Relaxed structures from a DFT study of the 180° domain wall on (21-30) in wurtzite Al0.167Ga0.833N

They can include metastable forms and reference structures, such as a clean host or a free molecule. Learned potentials proposed many of the starting structures, and made any amorphous part.

The alloy with the wall at one place (Al18Ga90N108), relaxed in r2SCAN+rVV10:
216
Lattice="10.2906 0 -0.0002 0 8.3705 -0.0004 -0.0008 2.9865 28.0665" pbc="T T T"
N 7.878 0.228 0.347
N 2.754 0.232 0.39
Ga 9.862 0.247 0.39
Ga 4.728 0.255 0.396
N 0.184 2.014 0.737
Ga 2.158 2.002 0.747
N 5.321 2.028 0.741
Ga 7.297 2.001 0.742
N 2.75 5.623 1.434
Ga 4.724 5.636 1.443
N 7.943 5.633 1.447
Al 9.85 5.631 1.437
N 0.17 7.375 1.742
Ga 2.114 7.406 1.748
Ga 7.284 7.411 1.748
N 5.348 7.419 1.758
Ga 4.687 2.637 2.447
Ga 9.856 2.638 2.447
N 2.742 2.61 2.49
N 7.917 2.63 2.454
Ga 2.115 4.425 2.789
N 5.342 4.422 2.791
Ga 7.282 4.431 2.791
N 0.17 4.454 2.761
Ga 4.696 8.017 3.489
N 7.894 7.992 3.514
Ga 9.844 8.02 3.478
N 2.745 8.053 3.483
N 0.238 1.436 3.825
Al 2.133 1.431 3.84
N 5.33 1.442 3.832
Ga 7.272 1.43 3.837
N 2.762 5.032 4.52
Ga 4.708 5.033 4.521
Ga 9.834 5.033 4.513
N 7.885 5.067 4.529
N 0.188 6.826 4.864
Ga 2.131 6.834 4.866
N 5.381 6.824 4.861
Al 7.28 6.822 4.868
N 2.719 1.989 5.555
Ga 4.68 2.031 5.558
N 7.92 2.039 5.558
Ga 9.867 2.024 5.559
N 0.183 3.833 5.892
Ga 2.129 3.821 5.897
N 5.326 3.823 5.899
Ga 7.275 3.837 5.904
Ga 4.711 7.415 6.589
N 7.877 7.376 6.579
Ga 9.837 7.424 6.592
N 2.758 7.459 6.597
Al 2.126 0.837 6.94
N 5.339 0.844 6.937
Ga 7.285 0.831 6.937
N 0.222 0.845 6.973
N 2.763 4.428 7.629
Ga 4.711 4.432 7.632
Ga 9.835 4.423 7.625
N 7.885 4.468 7.641
N 0.189 6.215 7.964
Ga 2.13 6.232 7.968
N 5.38 6.223 7.971
Al 7.279 6.226 7.961
N 2.725 1.395 8.65
Ga 4.681 1.433 8.659
N 7.975 1.434 8.65
Al 9.873 1.428 8.655
N 0.167 3.19 8.993
Ga 2.119 3.218 9.003
N 5.336 3.22 9.007
Ga 7.285 3.22 9.006
Ga 4.701 6.822 9.692
N 7.894 6.809 9.651
Ga 9.848 6.832 9.688
N 2.748 6.863 9.7
N 0.222 8.638 10.006
Al 2.124 8.615 10.031
N 5.337 8.619 10.039
Ga 7.282 8.619 10.026
N 2.765 3.825 10.73
Ga 4.712 3.823 10.739
Ga 9.836 3.825 10.722
N 7.886 3.796 10.764
N 0.182 5.622 11.066
Ga 2.128 5.629 11.068
N 5.325 5.626 11.081
Ga 7.271 5.615 11.057
N 2.729 9.169 11.745
Ga 4.685 9.211 11.769
Ga 9.855 9.205 11.756
N 7.909 9.252 11.758
N 0.199 2.629 12.101
Ga 2.13 2.615 12.111
N 5.386 2.618 12.116
Al 7.279 2.623 12.115
Ga 4.685 6.235 12.817
N 7.921 6.228 12.785
Ga 9.856 6.237 12.808
N 2.744 6.267 12.807
N 0.209 8.021 13.133
Al 2.125 8.011 13.103
N 5.316 8.015 13.123
Ga 7.294 8.012 13.094
N 2.772 3.238 13.812
N 7.887 3.224 13.781
Ga 4.746 3.252 13.824
Ga 9.867 3.251 13.808
Ga 2.159 5.01 14.148
Ga 7.305 5.006 14.144
N 0.183 5.019 14.159
N 5.33 5.031 14.166
Al 0.286 8.627 14.922
N 2.201 8.602 14.898
N 7.373 8.606 14.936
Ga 5.405 8.631 14.958
Ga 2.832 1.99 15.299
N 4.81 2.03 15.341
Ga 7.972 2.003 15.296
N 9.959 1.975 15.273
Ga 0.258 5.639 15.994
N 2.237 5.624 15.99
Ga 5.409 5.63 16.009
N 7.389 5.627 15.983
Ga 2.846 7.418 16.284
N 4.779 7.417 16.312
Ga 8.019 7.411 16.286
N 9.964 7.453 16.257
Ga 0.288 2.624 16.978
N 2.232 2.601 17.029
Al 5.415 2.626 17.008
N 7.307 2.631 17
Ga 2.865 4.411 17.334
N 4.809 4.377 17.344
Ga 7.991 4.414 17.34
N 9.933 4.412 17.335
Ga 0.295 8.03 18.016
Ga 5.42 8.038 18.038
N 7.365 8.011 18.021
N 2.247 8.066 18.03
Al 2.869 9.812 18.377
Ga 7.98 9.81 18.387
N 9.921 9.814 18.37
N 4.778 9.857 18.393
Ga 0.285 5.016 19.067
N 2.232 5.021 19.066
Ga 5.428 5.008 19.079
N 7.371 5.018 19.082
Ga 2.852 6.827 19.402
N 4.798 6.813 19.406
Ga 8.001 6.823 19.412
N 9.949 6.82 19.391
Ga 0.281 10.399 20.096
N 2.234 10.391 20.056
Al 5.42 10.405 20.095
N 7.32 10.371 20.133
Ga 2.873 3.817 20.444
N 9.927 3.822 20.444
N 4.833 3.793 20.484
Ga 7.978 3.808 20.468
Ga 0.272 7.424 21.133
N 2.22 7.417 21.142
Ga 5.437 7.417 21.135
N 7.387 7.457 21.149
N 4.809 9.231 21.444
Ga 2.862 9.215 21.471
Al 7.984 9.218 21.48
N 9.884 9.213 21.472
Ga 0.272 4.418 22.172
N 2.215 4.417 22.164
Al 5.432 4.418 22.167
N 7.331 4.402 22.213
Ga 2.863 6.21 22.516
N 4.816 6.173 22.494
Ga 7.99 6.213 22.517
N 9.937 6.217 22.513
Ga 0.259 9.815 23.2
N 2.213 9.812 23.2
Ga 5.445 9.82 23.186
N 7.402 9.838 23.172
N 9.881 3.236 23.549
N 4.813 3.259 23.518
Ga 2.865 3.235 23.551
Al 7.983 3.231 23.551
Ga 0.294 6.815 24.238
Ga 5.416 6.81 24.233
N 7.359 6.82 24.249
N 2.247 6.783 24.271
Ga 2.857 8.603 24.575
N 4.805 8.619 24.569
Ga 8 8.62 24.576
N 9.944 8.604 24.588
Ga 0.273 3.826 25.273
Ga 5.439 3.832 25.271
N 7.391 3.788 25.267
N 2.221 3.872 25.275
Al 2.851 5.613 25.629
N 4.742 5.612 25.614
Ga 7.999 5.606 25.622
N 9.933 5.621 25.621
Ga 0.273 9.215 26.328
N 2.207 9.212 26.303
Ga 5.442 9.223 26.315
N 7.384 9.253 26.319
Ga 2.828 10.998 26.611
N 4.804 11.001 26.622
Al 7.992 10.999 26.62
N 9.902 10.992 26.613
N 2.246 6.21 27.297
N 7.367 6.237 27.323
Ga 0.263 6.254 27.326
Ga 5.39 6.25 27.316
Ga 2.824 7.993 27.66
N 4.799 8.023 27.667
Ga 7.983 8.006 27.667
N 9.969 8.025 27.719

The alloy with the wall at one place (Al18Ga90N108), relaxed in r2SCAN+rVV10:
216
Lattice="10.2906 0 -0.0003 0 8.3705 -0.0003 -0.0009 2.9866 28.0659" pbc="T T T"
N 2.733 0.228 0.33
N 7.944 0.246 0.399
Ga 4.71 0.264 0.386
Al 9.851 0.259 0.384
N 0.166 1.979 0.728
Ga 2.147 1.994 0.746
Ga 7.3 2.004 0.744
N 5.315 2.032 0.78
N 2.743 5.634 1.434
N 7.883 5.623 1.433
Ga 9.865 5.645 1.442
Ga 4.72 5.63 1.455
Ga 2.113 7.422 1.725
N 5.336 7.426 1.75
Ga 7.273 7.414 1.739
N 0.172 7.451 1.712
Al 4.692 2.627 2.445
Ga 9.855 2.627 2.436
N 2.796 2.603 2.467
N 7.917 2.635 2.455
N 0.194 4.421 2.785
Ga 2.135 4.412 2.778
N 5.314 4.373 2.787
Ga 7.259 4.421 2.79
Ga 4.684 8.039 3.479
N 7.904 8.024 3.477
Ga 9.852 8.037 3.468
N 2.735 8.06 3.467
N 0.252 1.448 3.825
Al 2.151 1.446 3.824
Ga 7.252 1.44 3.834
N 5.298 1.487 3.83
N 2.755 5.029 4.51
Ga 4.697 5.009 4.523
N 7.892 5.017 4.531
Ga 9.841 5.021 4.517
N 0.176 6.823 4.849
Ga 2.125 6.829 4.845
N 5.326 6.816 4.841
Ga 7.272 6.827 4.862
N 2.803 2.02 5.506
Al 4.705 2.036 5.541
Ga 9.844 2.033 5.54
N 7.893 2.007 5.577
N 0.194 3.826 5.897
Ga 2.146 3.818 5.893
N 5.296 3.795 5.924
Ga 7.253 3.814 5.912
N 2.762 7.419 6.583
Ga 4.707 7.424 6.577
Ga 9.834 7.423 6.582
N 7.879 7.462 6.6
N 0.191 0.844 6.93
Ga 2.135 0.85 6.915
Al 7.266 0.849 6.928
N 5.365 0.866 6.878
N 2.816 4.421 7.616
Al 4.713 4.418 7.611
Ga 9.834 4.424 7.619
N 7.886 4.404 7.654
N 5.31 6.179 7.943
N 0.186 6.218 7.957
Ga 2.135 6.21 7.963
Ga 7.261 6.219 7.963
Ga 4.72 1.455 8.627
N 7.862 1.473 8.614
N 2.771 1.442 8.652
Ga 9.824 1.445 8.652
N 0.188 3.235 9.001
Ga 2.132 3.241 8.996
Al 7.266 3.231 8.996
N 5.367 3.265 8.958
N 2.735 6.788 9.722
Ga 4.686 6.814 9.672
N 7.907 6.82 9.69
Ga 9.852 6.816 9.691
N 0.173 8.619 10.039
Ga 2.121 8.606 10.025
N 5.325 8.61 10.011
Ga 7.27 8.622 10.018
Ga 4.706 3.83 10.705
N 7.876 3.787 10.705
Ga 9.83 3.834 10.731
N 2.76 3.879 10.728
N 0.236 5.617 11.069
Al 2.127 5.62 11.079
N 5.337 5.623 11.058
Ga 7.271 5.605 11.065
N 2.767 9.216 11.759
Ga 4.702 9.221 11.754
Ga 9.83 9.222 11.781
N 7.891 9.254 11.755
N 5.37 2.625 12.046
N 0.172 2.632 12.082
Ga 2.148 2.635 12.061
Al 7.28 2.626 12.062
N 2.725 6.223 12.75
N 7.91 6.23 12.763
Ga 4.71 6.254 12.76
Ga 9.885 6.256 12.774
Ga 2.142 8.004 13.121
N 5.322 8.016 13.113
Ga 7.298 8.001 13.098
N 0.158 8.037 13.166
Ga 0.253 3.236 13.922
N 2.224 3.226 13.906
Ga 5.408 3.241 13.89
N 7.394 3.209 13.856
N 4.798 5.009 14.241
Ga 2.822 4.994 14.264
Ga 7.974 4.985 14.251
N 9.948 5.009 14.263
N 7.375 8.612 14.939
Al 0.274 8.622 14.953
N 2.184 8.62 14.969
Ga 5.404 8.621 14.953
Ga 2.847 2.029 15.268
N 4.785 2.038 15.258
Ga 8.007 2.022 15.252
N 9.948 1.99 15.267
Ga 0.291 5.632 15.964
N 2.235 5.597 16.005
Ga 5.416 5.619 15.956
N 7.357 5.619 15.964
Ga 2.845 7.414 16.31
N 4.784 7.412 16.307
Ga 8.009 7.417 16.296
N 9.954 7.44 16.272
Ga 0.281 2.63 17
Ga 5.429 2.641 16.993
N 7.38 2.604 17.017
N 2.23 2.675 17.006
N 4.744 4.424 17.336
Ga 7.998 4.416 17.347
N 9.939 4.429 17.347
Al 2.847 4.421 17.356
Ga 0.269 8.025 18.029
N 2.214 8.022 18.043
Ga 5.44 8.017 18.032
N 7.389 8.052 18.034
Ga 2.85 9.822 18.382
N 4.794 9.809 18.371
Al 7.991 9.809 18.377
N 9.888 9.816 18.38
Ga 0.299 5.017 19.076
N 2.257 4.982 19.067
Ga 5.404 5.013 19.067
N 7.354 5.022 19.072
Ga 2.852 6.81 19.413
N 4.8 6.82 19.412
Ga 7.995 6.824 19.414
N 9.942 6.812 19.405
Ga 0.268 10.405 20.108
N 2.219 10.444 20.111
Ga 5.434 10.41 20.099
N 7.396 10.366 20.09
N 4.734 3.82 20.445
Ga 8.007 3.817 20.446
Al 2.833 3.826 20.456
N 9.957 3.844 20.492
Ga 0.269 7.414 21.142
N 2.215 7.419 21.141
Ga 5.436 7.417 21.142
N 7.388 7.455 21.154
Ga 2.851 9.22 21.481
N 4.794 9.21 21.477
Al 7.992 9.215 21.473
N 9.888 9.205 21.485
Al 0.295 4.421 22.174
N 2.202 4.383 22.163
Ga 5.404 4.416 22.166
N 7.348 4.422 22.164
Ga 2.841 6.202 22.517
N 4.789 6.217 22.518
Ga 8.006 6.214 22.519
N 9.96 6.169 22.508
Ga 0.28 9.815 23.201
N 2.231 9.847 23.212
Ga 5.423 9.816 23.206
N 7.379 9.801 23.165
Al 2.835 3.235 23.541
N 4.735 3.231 23.547
Ga 8.01 3.233 23.543
N 9.958 3.262 23.522
Ga 0.268 6.81 24.244
N 2.213 6.814 24.247
Ga 5.435 6.813 24.245
N 7.387 6.784 24.274
Ga 2.853 8.616 24.58
N 4.8 8.607 24.585
Ga 7.999 8.605 24.572
N 9.944 8.618 24.589
Ga 0.291 3.828 25.281
N 2.244 3.79 25.256
Ga 5.42 3.824 25.269
N 7.37 3.865 25.273
Ga 2.849 5.602 25.626
N 4.783 5.614 25.625
Al 7.993 5.612 25.626
N 9.882 5.609 25.618
Ga 0.291 9.227 26.328
Ga 5.419 9.221 26.323
N 7.355 9.219 26.304
N 2.231 9.253 26.315
Al 2.846 10.998 26.609
N 4.759 10.997 26.613
Ga 7.986 11.002 26.617
N 9.969 11.015 26.666
Ga 0.236 6.237 27.326
N 2.211 6.231 27.327
Ga 5.399 6.243 27.334
N 7.379 6.207 27.292
Ga 2.821 8.004 27.66
N 4.798 8.013 27.679
Ga 7.965 7.988 27.659
N 9.938 8.013 27.672

The alloy with the wall at one place (Al18Ga90N108), relaxed in r2SCAN+rVV10:
216
Lattice="10.2906 0 0 0 8.3705 0 -0.0016 2.9855 28.066" pbc="T T T"
N 2.734 0.226 0.328
N 7.944 0.244 0.397
Ga 4.71 0.262 0.385
Al 9.851 0.257 0.383
N 0.167 1.977 0.726
Ga 2.147 1.992 0.744
Ga 7.3 2.001 0.743
N 5.315 2.03 0.779
N 2.743 5.632 1.433
N 7.883 5.621 1.432
Ga 9.865 5.643 1.442
Ga 4.72 5.628 1.455
N 0.172 7.449 1.709
Ga 2.113 7.42 1.724
N 5.337 7.424 1.749
Ga 7.274 7.412 1.737
Al 4.692 2.625 2.444
Ga 9.855 2.624 2.434
N 2.797 2.601 2.465
N 7.917 2.633 2.454
N 0.195 4.419 2.784
Ga 2.135 4.41 2.778
N 5.314 4.371 2.787
Ga 7.26 4.419 2.789
Ga 4.684 8.037 3.478
N 7.905 8.021 3.475
Ga 9.853 8.035 3.466
N 2.736 8.058 3.466
N 0.252 1.446 3.823
Al 2.151 1.444 3.822
Ga 7.252 1.438 3.833
N 5.299 1.485 3.83
N 2.756 5.026 4.509
Ga 4.698 5.006 4.523
N 7.892 5.014 4.531
Ga 9.842 5.018 4.516
N 0.177 6.821 4.845
Ga 2.126 6.827 4.843
N 5.327 6.814 4.84
Ga 7.273 6.824 4.86
N 2.804 2.018 5.503
Al 4.706 2.035 5.541
Ga 9.845 2.031 5.537
N 7.894 2.005 5.576
N 0.195 3.823 5.897
Ga 2.147 3.815 5.893
N 5.296 3.793 5.926
Ga 7.255 3.811 5.913
N 2.763 7.417 6.58
Ga 4.708 7.421 6.577
Ga 9.835 7.42 6.578
N 7.88 7.459 6.598
N 0.192 0.841 6.925
Ga 2.137 0.847 6.911
Al 7.267 0.846 6.928
N 5.366 0.863 6.877
N 2.817 4.419 7.617
Al 4.714 4.416 7.615
Ga 9.836 4.422 7.62
N 7.886 4.402 7.658
N 5.309 6.179 7.944
N 0.187 6.217 7.951
Ga 2.135 6.208 7.958
Ga 7.259 6.218 7.958
N 2.774 1.438 8.646
Ga 9.824 1.444 8.643
Ga 4.721 1.454 8.623
N 7.863 1.467 8.613
N 0.19 3.229 9.001
Ga 2.134 3.234 8.996
Al 7.266 3.222 8.997
N 5.367 3.261 8.963
N 2.738 6.792 9.719
Ga 4.683 6.811 9.681
N 7.914 6.824 9.684
Ga 9.853 6.814 9.688
N 0.182 8.614 10.026
Ga 2.125 8.606 10.027
N 5.335 8.604 10.007
Ga 7.275 8.621 10.031
Ga 4.704 3.837 10.714
N 7.881 3.777 10.708
Ga 9.829 3.835 10.732
N 2.762 3.874 10.729
N 0.215 5.607 11.031
Al 2.131 5.61 11.042
N 5.325 5.619 11.036
Ga 7.295 5.592 11.02
N 2.757 9.234 11.73
Ga 4.728 9.244 11.72
Ga 9.867 9.246 11.74
N 7.886 9.262 11.744
N 0.18 2.642 12.088
Ga 2.153 2.633 12.07
N 5.378 2.633 12.057
Al 7.285 2.618 12.074
N 2.242 6.203 12.831
Ga 0.261 6.238 12.871
Ga 5.401 6.238 12.868
N 7.379 6.215 12.858
Ga 2.816 7.983 13.216
N 4.79 8.004 13.211
Ga 7.977 7.986 13.21
N 9.96 8.015 13.244
Ga 0.257 3.233 13.931
N 2.232 3.236 13.912
Ga 5.413 3.235 13.905
N 7.403 3.215 13.866
Ga 2.853 5.018 14.223
N 4.791 5.021 14.226
Ga 7.999 5.008 14.216
N 9.936 5.025 14.236
Al 0.276 8.611 14.912
N 2.165 8.61 14.925
Ga 5.427 8.611 14.914
N 7.359 8.61 14.922
Ga 2.844 2.03 15.268
N 4.788 2.029 15.263
Ga 8.004 2.031 15.262
N 9.95 1.985 15.267
Ga 0.294 5.632 15.966
N 2.241 5.592 15.993
Ga 5.418 5.619 15.965
N 7.364 5.615 15.959
Ga 2.843 7.412 16.305
N 4.789 7.419 16.302
Ga 8.007 7.414 16.305
N 9.958 7.444 16.267
Ga 0.282 2.624 16.999
Ga 5.427 2.635 16.994
N 7.379 2.602 17.023
N 2.231 2.669 17.004
Al 2.846 4.421 17.347
N 4.744 4.421 17.335
Ga 7.997 4.417 17.343
N 9.94 4.426 17.341
Ga 0.269 8.024 18.023
N 2.214 8.022 18.036
Ga 5.436 8.016 18.027
N 7.388 8.052 18.035
Ga 2.851 9.821 18.383
N 4.794 9.807 18.375
Al 7.991 9.808 18.381
N 9.888 9.814 18.381
Ga 0.299 5.015 19.073
N 2.257 4.979 19.062
Ga 5.404 5.011 19.066
N 7.354 5.02 19.071
Ga 2.852 6.808 19.408
N 4.8 6.819 19.41
Ga 7.995 6.822 19.414
N 9.942 6.81 19.401
Ga 0.269 10.403 20.108
N 2.219 10.442 20.11
Ga 5.434 10.408 20.101
N 7.396 10.365 20.092
N 4.734 3.819 20.444
Ga 8.007 3.816 20.445
Al 2.833 3.825 20.453
N 9.957 3.843 20.489
Ga 0.269 7.412 21.139
N 2.215 7.417 21.137
Ga 5.436 7.415 21.14
N 7.388 7.453 21.153
Ga 2.851 9.218 21.48
N 4.794 9.208 21.477
Al 7.992 9.213 21.474
N 9.888 9.203 21.484
Al 0.295 4.42 22.171
N 2.202 4.381 22.16
Ga 5.404 4.414 22.165
N 7.348 4.421 22.163
Ga 2.841 6.201 22.514
N 4.789 6.216 22.517
Ga 8.006 6.212 22.518
N 9.96 6.168 22.506
Ga 0.28 9.813 23.2
N 2.231 9.845 23.21
Ga 5.423 9.814 23.206
N 7.379 9.799 23.165
Al 2.835 3.233 23.539
N 4.736 3.229 23.546
Ga 8.01 3.231 23.542
N 9.959 3.26 23.52
Ga 0.268 6.809 24.242
N 2.213 6.812 24.245
Ga 5.435 6.811 24.244
N 7.387 6.782 24.273
Ga 2.853 8.614 24.579
N 4.8 8.605 24.584
Ga 7.999 8.603 24.571
N 9.944 8.616 24.588
Ga 0.291 3.826 25.279
N 2.244 3.788 25.254
Ga 5.42 3.822 25.268
N 7.37 3.863 25.272
Ga 2.849 5.601 25.624
N 4.784 5.612 25.624
Al 7.993 5.61 25.625
N 9.883 5.607 25.616
Ga 0.292 9.226 26.327
Ga 5.419 9.219 26.323
N 7.355 9.217 26.303
N 2.232 9.251 26.314
Al 2.846 10.996 26.607
N 4.759 10.995 26.612
Ga 7.987 11 26.616
N 9.969 11.013 26.664
Ga 0.237 6.235 27.324
N 2.211 6.229 27.325
Ga 5.4 6.241 27.333
N 7.38 6.205 27.291
Ga 2.822 8.002 27.659
N 4.799 8.011 27.678
Ga 7.965 7.986 27.658
N 9.939 8.011 27.671

The alloy with the wall at one place (Al18Ga90N108), relaxed in r2SCAN+rVV10:
216
Lattice="10.2906 0 0 0 8.3705 0 -0.0016 2.9855 28.066" pbc="T T T"
N 2.736 0.228 0.332
N 7.947 0.246 0.401
Ga 4.713 0.264 0.389
Al 9.854 0.259 0.386
N 0.169 1.979 0.729
Ga 2.15 1.994 0.747
Ga 7.303 2.004 0.745
N 5.318 2.032 0.781
N 2.746 5.635 1.436
N 7.886 5.623 1.435
Ga 9.868 5.645 1.444
Ga 4.723 5.63 1.457
Ga 2.116 7.422 1.727
Ga 7.277 7.414 1.741
N 0.175 7.451 1.713
N 5.34 7.426 1.752
Al 4.696 2.627 2.446
Ga 9.859 2.627 2.437
N 2.8 2.604 2.468
N 7.921 2.635 2.457
N 0.199 4.421 2.787
Ga 2.139 4.412 2.78
N 5.318 4.373 2.79
Ga 7.263 4.421 2.792
Ga 4.688 8.039 3.481
N 7.908 8.023 3.479
Ga 9.856 8.037 3.47
N 2.739 8.06 3.469
N 0.256 1.448 3.826
Al 2.155 1.446 3.825
Ga 7.256 1.44 3.835
N 5.303 1.487 3.832
N 2.76 5.029 4.512
Ga 4.702 5.009 4.526
N 7.897 5.017 4.534
Ga 9.846 5.021 4.519
Ga 2.13 6.829 4.847
N 5.331 6.816 4.843
N 0.181 6.823 4.851
Ga 7.277 6.827 4.864
N 2.808 2.021 5.506
Al 4.71 2.037 5.543
Ga 9.849 2.033 5.54
N 7.898 2.008 5.577
N 0.2 3.826 5.899
Ga 2.151 3.818 5.896
N 5.301 3.795 5.928
Ga 7.259 3.814 5.915
N 2.768 7.419 6.585
Ga 4.713 7.424 6.58
Ga 9.839 7.422 6.585
N 7.884 7.461 6.603
N 0.196 0.844 6.929
Ga 2.141 0.85 6.914
Al 7.271 0.849 6.928
N 5.37 0.866 6.879
N 2.822 4.421 7.618
Al 4.719 4.419 7.616
Ga 9.84 4.425 7.621
N 7.892 4.404 7.658
N 5.316 6.181 7.948
N 0.192 6.219 7.959
Ga 2.142 6.21 7.965
Ga 7.268 6.22 7.966
N 2.777 1.442 8.649
Ga 9.83 1.444 8.649
Ga 4.725 1.455 8.626
N 7.868 1.473 8.613
N 0.196 3.233 9.001
Ga 2.142 3.241 9.002
Al 7.274 3.229 9.002
N 5.373 3.264 8.964
N 2.742 6.791 9.724
Ga 4.693 6.813 9.682
N 7.914 6.822 9.695
Ga 9.861 6.814 9.698
N 0.181 8.621 10.035
Ga 2.129 8.611 10.025
N 5.332 8.614 10.011
Ga 7.277 8.627 10.018
Ga 4.714 3.83 10.709
N 7.88 3.782 10.711
Ga 9.839 3.837 10.725
N 2.762 3.872 10.732
N 0.238 5.621 11.078
Al 2.134 5.619 11.071
N 5.338 5.626 11.069
Ga 7.275 5.604 11.061
N 2.77 9.224 11.755
Ga 4.711 9.218 11.752
Ga 9.839 9.214 11.773
N 7.895 9.259 11.754
N 0.195 2.635 12.102
Ga 2.13 2.645 12.102
N 5.393 2.632 12.089
Al 7.283 2.635 12.101
N 2.746 6.211 12.764
Ga 4.69 6.228 12.801
N 7.927 6.214 12.786
Ga 9.863 6.232 12.811
Ga 2.143 8.008 13.107
N 5.321 8.006 13.105
Ga 7.3 8.004 13.088
N 0.156 8.028 13.157
N 2.766 3.243 13.809
N 7.89 3.224 13.776
Ga 4.738 3.256 13.795
Ga 9.873 3.256 13.815
Ga 7.303 5.004 14.149
N 0.188 5.024 14.174
Ga 2.163 5.011 14.165
N 5.329 5.029 14.158
Al 0.272 8.628 14.94
Ga 5.402 8.621 14.943
N 7.37 8.601 14.931
N 2.178 8.612 14.958
Ga 2.823 2.006 15.302
N 4.798 2.018 15.288
Ga 7.977 1.997 15.291
N 9.959 1.982 15.279
Ga 0.264 5.643 16.009
N 2.249 5.601 16.024
Ga 5.389 5.627 16.001
N 7.372 5.623 15.992
Ga 2.844 7.407 16.302
N 4.779 7.419 16.306
Ga 8.009 7.41 16.293
N 9.951 7.449 16.269
Ga 0.278 2.631 16.988
Ga 5.428 2.638 16.991
N 7.375 2.606 17.028
N 2.222 2.679 17.009
Al 2.846 4.424 17.35
N 4.738 4.415 17.345
Ga 7.995 4.418 17.344
N 9.932 4.423 17.354
Ga 0.269 8.032 18.029
N 2.213 8.025 18.039
Ga 5.439 8.022 18.033
N 7.389 8.055 18.033
Ga 2.85 9.822 18.387
N 4.793 9.811 18.378
Al 7.992 9.808 18.385
N 9.888 9.82 18.381
Ga 0.301 5.016 19.082
N 2.257 4.98 19.068
Ga 5.406 5.013 19.074
N 7.353 5.021 19.076
Ga 2.85 6.811 19.409
N 4.799 6.821 19.411
Ga 7.994 6.824 19.412
N 9.942 6.813 19.402
Ga 0.268 10.406 20.108
N 2.219 10.445 20.113
Ga 5.434 10.41 20.103
N 7.396 10.367 20.094
N 4.734 3.82 20.449
Ga 8.007 3.818 20.449
Al 2.833 3.827 20.457
N 9.956 3.845 20.494
Ga 0.269 7.414 21.141
N 2.215 7.419 21.14
Ga 5.436 7.417 21.142
N 7.388 7.455 21.155
Ga 2.851 9.22 21.482
N 4.794 9.21 21.48
Al 7.992 9.214 21.476
N 9.889 9.206 21.486
Al 0.296 4.421 22.176
N 2.203 4.383 22.164
Ga 5.405 4.416 22.17
N 7.348 4.423 22.167
Ga 2.841 6.203 22.516
N 4.79 6.218 22.519
Ga 8.007 6.214 22.519
N 9.961 6.17 22.509
Ga 0.281 9.815 23.202
N 2.232 9.847 23.213
Ga 5.424 9.816 23.208
N 7.38 9.801 23.167
Al 2.836 3.235 23.542
N 4.737 3.231 23.55
Ga 8.011 3.233 23.545
N 9.96 3.262 23.524
Ga 0.269 6.811 24.244
N 2.214 6.814 24.248
Ga 5.436 6.814 24.246
N 7.389 6.784 24.275
Ga 2.854 8.616 24.582
N 4.801 8.607 24.587
Ga 8.001 8.605 24.574
N 9.946 8.618 24.59
Ga 0.293 3.828 25.283
N 2.245 3.79 25.258
Ga 5.422 3.824 25.271
N 7.372 3.865 25.276
Ga 2.851 5.603 25.627
N 4.785 5.615 25.627
Al 7.995 5.612 25.628
N 9.885 5.609 25.619
Ga 0.294 9.227 26.33
Ga 5.421 9.221 26.325
N 7.357 9.219 26.306
N 2.234 9.253 26.317
Al 2.848 10.998 26.611
N 4.761 10.997 26.615
Ga 7.989 11.002 26.619
N 9.971 11.015 26.668
Ga 0.239 6.237 27.327
N 2.214 6.231 27.328
Ga 5.402 6.243 27.335
N 7.382 6.207 27.294
Ga 2.824 8.004 27.661
N 4.801 8.013 27.681
Ga 7.968 7.988 27.661
N 9.941 8.014 27.674
